Relaxed surfaces of InBi3Se6 (Pm)

Miller indices refer to the conventional cell with roughly a = 7.1 Å, b = 4.1 Å, c = 10.0 Å, beta = 103.7°. A slab's termination, or an adsorbate's site, needn't be the most stable one. Unless it was free, the lattice is the bulk crystal's, which may come from another functional.

A (001) slab (6 Bi, 2 In and 12 Se atoms), relaxed in r2SCAN+rVV10 with the first 8 atoms held:
20
Lattice="4.0885 0 0 0 7.1168 0 0 0 31.0297" pbc="T T F"
Bi 0 2.385 12.528
Bi 2.044 5.912 12.527
Se 2.044 1.218 14.073
Se 0 4.703 14.12
Se 0 0.107 16.91
Se 2.044 3.479 17.014
In 0 2.392 18.424
Bi 2.044 5.939 18.371
Se 0 2.47 7.244
Se 2.044 5.842 7.342
Bi 2.044 1.187 8.693
In 0 4.753 8.743
Se 2.044 3.671 10.52
Se 0 7.011 10.606
Se 2.044 1.31 20.198
Se 0 4.654 20.277
Bi 0 0.023 22.211
Bi 2.044 3.553 22.203
Se 0 2.34 23.79
Se 2.044 5.979 23.759
